Relaxed crystal structures

Mn3Ga (P63/mmc), relaxed in r2SCAN:
{"group": "P6_3/mmc", "cell": {"a": 5.526, "c": 4.394}, "sites": [["Mn", "6h", 0.8334, 0.6668, 0.25], ["Ga", "2c", "1/3", "2/3", 0.25]]}

Mn3Ga (Pm-3m), relaxed in r2SCAN:
{"group": "Pm-3m", "cell": {"a": 3.849}, "sites": [["Mn", "3c", 0, 0.5, 0.5], ["Ga", "1a", 0, 0, 0]]}

Mn3Cu3Ga2 (P-6m2), relaxed in r2SCAN:
{"group": "P-6m2", "cell": {"a": 5.366, "c": 4.301}, "sites": [["Mn", "3j", 0.8349, 0.1651, 0], ["Cu", "3k", 0.1662, 0.8338, 0.5], ["Ga", "1c", "1/3", "2/3", 0], ["Ga", "1f", "2/3", "1/3", 0.5]]}

Mn3Ni3Ga2 (P-6m2), relaxed in r2SCAN:
{"group": "P-6m2", "cell": {"a": 5.314, "c": 4.116}, "sites": [["Mn", "3j", 0.8387, 0.1613, 0], ["Ni", "3k", 0.1689, 0.8311, 0.5], ["Ga", "1c", "1/3", "2/3", 0], ["Ga", "1f", "2/3", "1/3", 0.5]]}

MgMnGa (P21/m), relaxed in r2SCAN:
{"group": "P2_1/m", "cell": {"a": 3.212, "b": 4.326, "c": 7.418, "beta": 91.07}, "sites": [["Mg", "2e", 0.2481, 0.25, 0.1264], ["Mn", "2e", 0.7276, 0.25, 0.4618], ["Ga", "2e", 0.2327, 0.25, 0.7457]]}

CaMnGa (P4/nmm), relaxed in r2SCAN:
{"group": "P4/nmm", "origin": 2, "cell": {"a": 4.418, "c": 6.933}, "sites": [["Ca", "2c", 0.25, 0.25, 0.3365], ["Mn", "2a", 0.75, 0.25, 0], ["Ga", "2c", 0.25, 0.25, 0.7976]]}

BaMnGa (P4/nmm), relaxed in r2SCAN:
{"group": "P4/nmm", "origin": 2, "cell": {"a": 4.589, "c": 8.079}, "sites": [["Ba", "2c", 0.25, 0.25, 0.3254], ["Mn", "2a", 0.75, 0.25, 0], ["Ga", "2c", 0.25, 0.25, 0.8318]]}
